Relaxed point defects in Zn3TeSe2 (Cc)

Each is one defect in a periodic cell, named by the atoms that it adds and removes. Nearby atoms may have rearranged, and its site needn't be the most stable one. Unless it was free, the lattice is the bulk crystal's, which may come from another functional.

Ge in place of one Se atom (GeSe15Te8Zn24, charge -2), relaxed in r2SCAN+rVV10:
48
Lattice="-5.899 6.1391 6.684 -5.899 -6.1391 6.684 8.2769 6.1391 6.679" pbc="T T T"
Zn -1.152 -0.992 3.36
Zn -0.894 2.898 3.361
Se -2.321 1.01 4.169
Ge 1.256 3.118 4.225
Zn -2.324 1.013 6.624
Zn 1.33 3.213 6.553
Zn -5.885 -5.103 6.692
Zn -5.742 3.186 6.686
Zn -2.21 5.002 6.749
Zn -5.733 -1.176 6.831
Zn 4.862 4.965 6.809
Se -3.404 -0.984 7.515
Se -3.439 3.018 7.537
Te 0.111 1.07 7.596
Se 3.644 3.015 7.613
Se 0.08 5.13 7.598
Se 7.197 5.129 7.557
Zn -3.624 -1.137 10.019
Zn -3.451 2.967 10.028
Zn 3.759 2.954 10.047
Zn -0.007 5.121 10.029
Zn 0.127 9.115 10.047
Zn 3.643 7.257 10.15
Zn -6.918 1.108 10.172
Zn 0.133 1.133 10.183
Zn -3.386 7.439 10.21
Te -8.175 -1.084 10.838
Te -1.082 -1.032 10.906
Se -4.601 1.016 10.886
Se 2.472 1.038 10.899
Se -8.12 3.109 10.916
Se -1.122 3.115 10.887
Te -4.577 5.129 10.863
Te 2.464 5.058 10.902
Se -1.025 7.137 10.915
Se 2.453 9.266 10.892
Zn -4.752 0.992 13.342
Zn -1.046 3.181 13.343
Zn -8.123 3.169 13.392
Zn -1.167 7.176 13.369
Zn -4.615 5.028 13.457
Te -9.317 1.019 14.236
Te -2.269 1.036 14.228
Se 1.237 3.019 14.203
Se -2.275 5.133 14.222
Te 1.322 7.178 14.234
Se -5.801 3.028 14.251
Zn -2.355 5.155 16.699

Ge in place of one Se atom (GeSe15Te8Zn24), relaxed in r2SCAN+rVV10:
48
Lattice="-5.899 6.1391 6.684 -5.899 -6.1391 6.684 8.2769 6.1391 6.679" pbc="T T T"
Zn -0.998 2.914 3.208
Zn -1.232 -1.006 3.356
Ge 1.201 3.012 4.118
Se -2.31 1.026 4.196
Zn 1.578 3.225 6.61
Zn -5.897 -5.107 6.694
Zn -2.37 1.003 6.664
Zn -5.764 3.182 6.698
Zn -2.256 -2.932 6.756
Zn -5.739 -1.139 6.825
Zn -2.222 5.009 6.836
Zn 4.911 5.042 6.767
Te 0.151 1.129 7.455
Se 0.139 5.089 7.503
Se -3.457 3.021 7.55
Se 3.76 3.036 7.603
Se 7.206 5.14 7.565
Se -3.455 -0.991 7.661
Zn -3.395 2.936 9.993
Zn 0.028 5.099 9.98
Zn 0.168 1.157 10.098
Zn 3.709 2.953 10.076
Zn 3.651 7.3 10.149
Zn 0.105 9.102 10.059
Zn -3.72 -0.982 10.232
Zn -6.994 1.136 10.18
Zn -3.438 7.154 10.388
Se -1.099 3.107 10.836
Te -8.162 -1.082 10.912
Te -1.119 -1.011 10.85
Se 2.471 1 10.892
Se -4.678 1.102 10.942
Te -4.669 4.98 10.926
Te 2.471 5.095 10.898
Se -1.052 7.109 10.903
Se 2.423 9.266 10.91
Se -8.189 3.114 10.968
Zn -1.089 3.189 13.297
Zn -4.739 1.036 13.396
Zn -1.137 7.129 13.363
Zn -4.604 4.996 13.526
Se 1.209 3.043 14.135
Te -2.259 1.056 14.229
Se -2.269 5.13 14.233
Se -5.838 3.032 14.285
Te 1.316 7.18 14.259
Te -9.354 1.072 14.364
Zn -2.346 5.109 16.701

Ge in place of one Se atom (GeSe15Te8Zn24, charge +1, atomic moments summing to 0.6 μB), loosely relaxed in r2SCAN+rVV10:
48
Lattice="-5.899 6.1391 6.684 -5.899 -6.1391 6.684 8.2769 6.1391 6.679" pbc="T T T"
Zn -1.202 -1.048 3.317
Se -2.201 1.042 4.166
Ge 1.436 3.19 4.248
Zn -2.322 1.05 6.64
Zn -5.875 -5.169 6.663
Zn -2.219 -2.955 6.719
Zn -5.748 3.185 6.676
Zn -5.726 -1.098 6.762
Zn 1.422 3.183 6.772
Zn -2.19 5.006 6.839
Zn 4.871 4.985 6.792
Se -3.421 -0.964 7.52
Te 0.138 1.036 7.531
Se -3.437 3.033 7.521
Se 0.138 5.129 7.546
Se 7.186 5.114 7.534
Se 3.691 2.997 7.594
Zn -7.038 -3.161 9.833
Zn -3.776 -0.865 9.959
Zn -3.349 2.979 9.968
Zn 0.012 5.123 10.013
Zn 0.126 9.049 10.033
Zn -6.959 1.203 10.13
Zn 3.66 2.924 10.065
Zn 3.71 7.312 10.114
Zn 0.104 1.076 10.151
Zn -3.513 7.215 10.253
Te -1.212 -1.138 10.867
Te -8.086 -1.046 10.902
Se 2.46 0.932 10.875
Se -4.652 1.151 10.906
Se -8.215 3.117 10.929
Se -1.062 3.095 10.859
Te -4.645 5.015 10.896
Te 2.493 5.122 10.851
Se -1.114 7.116 10.891
Se 2.453 9.255 10.889
Zn -1.033 3.175 13.313
Zn -1.155 7.127 13.35
Zn -4.704 1.036 13.369
Zn -4.565 4.964 13.493
Se 1.319 3.035 14.118
Te -2.222 1.047 14.206
Se -2.233 5.103 14.218
Te 1.308 7.192 14.217
Te -9.34 1.051 14.283
Se -5.812 3.019 14.262
Zn -2.32 5.077 16.665

Ge in place of one Se atom (GeSe31Te16Zn48, charge +2), relaxed in r2SCAN+rVV10:
96
Lattice="4.7101 0 -13.3655 -14.1759 0 0.005 -7.0879 12.2782 0.0025" pbc="T T T"
Zn -2.248 9.304 -13.359
Zn -9.461 0.983 -13.336
Zn -2.391 1.017 -13.344
Zn -9.376 5.062 -13.343
Zn -2.251 4.982 -13.224
Zn -5.789 11.189 -13.248
Zn -12.883 11.184 -13.143
Se -7.022 5.236 -12.717
Se -10.553 3.049 -12.564
Te 0.076 1.086 -12.481
Se -3.485 3.023 -12.452
Se 0.061 5.156 -12.468
Te -10.582 7.215 -12.51
Te -3.504 7.164 -12.501
Se -7.016 9.206 -12.523
Se -10.558 11.271 -12.458
Se -3.468 11.252 -12.49
Se -14.133 9.202 -12.448
Te -7.026 1.167 -12.339
Zn -7.581 5.364 -10.418
Zn -11.011 2.97 -10.238
Zn -6.94 9.173 -10.079
Zn -3.567 11.23 -10.058
Zn -3.435 2.908 -9.991
Zn -0.066 5.136 -10.015
Zn -14.111 9.066 -9.997
Zn -10.597 11.167 -10.022
Zn 0.089 1.174 -9.887
Zn -10.564 7.335 -9.926
Zn -3.508 7.323 -9.938
Zn -6.797 0.958 -9.74
Se -8.249 7.298 -9.176
Se -4.514 0.909 -9.052
Se 2.44 0.981 -9.138
Se -1.144 3.135 -9.124
Ge -7.436 3.411 -9.129
Te -4.97 4.86 -9.13
Te -11.751 5.135 -9.115
Se -1.218 7.129 -9.131
Se -11.813 9.248 -9.129
Se -4.679 9.252 -9.105
Te -15.313 11.221 -9.071
Te -8.159 11.249 -9.123
Zn -11.819 1.014 -6.656
Zn -1.044 3.17 -6.662
Zn -15.369 7.147 -6.659
Zn -8.258 7.134 -6.705
Zn -11.662 9.295 -6.665
Zn -4.66 0.951 -6.59
Zn -7.933 3.054 -6.584
Zn -4.568 9.295 -6.624
Zn -11.643 4.936 -6.517
Zn -4.593 4.951 -6.53
Zn -15.211 11.085 -6.461
Zn -8.087 11.115 -6.524
Se -9.273 5.036 -5.903
Te -9.338 1.027 -5.805
Te -2.202 1.021 -5.755
Se -12.912 3.003 -5.783
Se -2.284 5.116 -5.831
Te -12.887 7.148 -5.84
Te -5.811 7.155 -5.814
Se -9.348 9.144 -5.839
Se -12.884 11.225 -5.768
Se -5.771 11.251 -5.772
Se -5.706 2.959 -5.659
Se -16.458 9.139 -5.723
Zn -9.423 5.116 -3.392
Zn -2.406 5.148 -3.377
Zn -9.295 9.121 -3.382
Zn -12.849 2.962 -3.317
Zn -16.414 9.116 -3.252
Zn -12.99 11.264 -3.315
Zn -5.915 11.264 -3.315
Zn -2.195 1.149 -3.161
Zn -9.319 1.156 -3.185
Zn -5.739 2.93 -3.204
Zn -12.877 7.301 -3.245
Zn -5.785 7.284 -3.212
Se -10.527 7.168 -2.577
Se -10.543 3.135 -2.463
Te -14.114 5.105 -2.547
Te -6.992 5.087 -2.454
Se -3.475 7.166 -2.45
Se -7.013 9.253 -2.454
Te -10.523 11.237 -2.471
Se -7.007 0.997 -2.429
Se 0.127 1.02 -2.418
Se -3.429 3.132 -2.438
Se -14.093 9.259 -2.449
Te -17.647 11.274 -2.384
Zn -10.624 7.268 -0.145
Zn -10.468 3.224 0.003
Zn -3.431 3.228 -0.005
Zn -17.757 7.189 0.004
Zn -14.038 9.341 0.005

Ge in place of one Se atom (GeSe31Te16Zn48, charge -1, atomic moments summing to 0.6 μB), relaxed in r2SCAN+rVV10:
96
Lattice="4.7101 0 -13.3655 -14.1759 0 0.005 -7.0879 12.2782 0.0025" pbc="T T T"
Zn -2.398 1.013 -13.355
Zn -13.007 7.143 -13.355
Zn -9.323 9.316 -13.351
Zn -2.234 9.322 -13.35
Zn -5.81 3.183 -13.326
Zn -9.305 4.995 -13.224
Zn -2.25 4.999 -13.219
Zn -5.783 11.144 -13.22
Zn -12.897 11.153 -13.21
Se -10.589 3.024 -12.567
Te 0.067 1.056 -12.484
Se -3.485 3.024 -12.473
Se -7.002 5.148 -12.458
Se 0.076 5.122 -12.478
Te -10.549 7.186 -12.478
Te -3.47 7.196 -12.477
Se -14.103 9.15 -12.475
Se -7.014 9.167 -12.482
Se -10.561 11.256 -12.477
Se -3.458 11.27 -12.48
Te -7.013 1.05 -12.408
Zn -10.372 2.916 -10.124
Zn -3.453 2.969 -9.995
Zn 0.002 5.121 -10.006
Zn -14.047 9.057 -10.004
Zn -6.945 9.135 -10.015
Zn -10.651 11.267 -10.009
Zn -3.571 11.276 -10.01
Zn 0.12 1.159 -9.879
Zn -7.268 5.163 -9.935
Zn -10.531 7.269 -9.867
Zn -3.429 7.269 -9.869
Zn -7.057 1.125 -9.734
Se 2.437 1.028 -9.177
Ge -8.207 3.131 -9.169
Te -11.707 5.044 -9.173
Te -4.695 5.106 -9.168
Se -4.649 0.994 -9.144
Se -1.131 3.124 -9.139
Se -1.102 7.131 -9.138
Se -8.213 7.267 -9.119
Se -11.749 9.257 -9.136
Se -4.653 9.256 -9.134
Te -15.295 11.146 -9.127
Te -8.189 11.252 -9.145
Zn -7.98 3.21 -6.78
Zn -11.785 1.013 -6.723
Zn -4.724 1.012 -6.696
Zn -1.032 3.174 -6.674
Zn -15.354 7.147 -6.677
Zn -8.298 7.148 -6.672
Zn -11.674 9.324 -6.669
Zn -4.587 9.307 -6.668
Zn -11.642 4.986 -6.583
Zn -4.58 4.991 -6.583
Zn -8.125 11.144 -6.55
Zn -15.247 11.145 -6.532
Te -2.265 1.048 -5.797
Te -9.332 1.093 -5.832
Se -12.894 3.016 -5.812
Se -5.756 3.018 -5.755
Se -9.334 5.105 -5.799
Se -2.263 5.122 -5.807
Te -12.887 7.18 -5.819
Te -5.823 7.179 -5.804
Se -16.455 9.147 -5.781
Se -9.366 9.178 -5.79
Se -12.909 11.265 -5.8
Se -5.797 11.266 -5.814
Zn -9.469 5.132 -3.355
Zn -5.906 11.272 -3.358
Zn -12.848 2.97 -3.343
Zn -5.759 2.961 -3.318
Zn -2.365 5.132 -3.349
Zn -16.401 9.103 -3.32
Zn -9.309 9.11 -3.33
Zn -13.007 11.277 -3.342
Zn -2.224 1.146 -3.199
Zn -9.325 1.154 -3.238
Zn -12.857 7.283 -3.222
Zn -5.778 7.279 -3.207
Se -7.006 1.022 -2.454
Se 0.106 1.018 -2.469
Se -3.458 3.126 -2.468
Te -14.081 5.101 -2.465
Te -7.005 5.09 -2.454
Se -10.537 7.168 -2.463
Se -3.453 7.154 -2.457
Se -14.088 9.259 -2.459
Se -7.001 9.266 -2.458
Te -17.627 11.239 -2.451
Te -10.545 11.238 -2.455
Se -10.551 3.123 -2.442
Zn -14.15 1.019 0.005
Zn -3.416 3.185 -0.017
Zn -10.645 7.143 -0.003
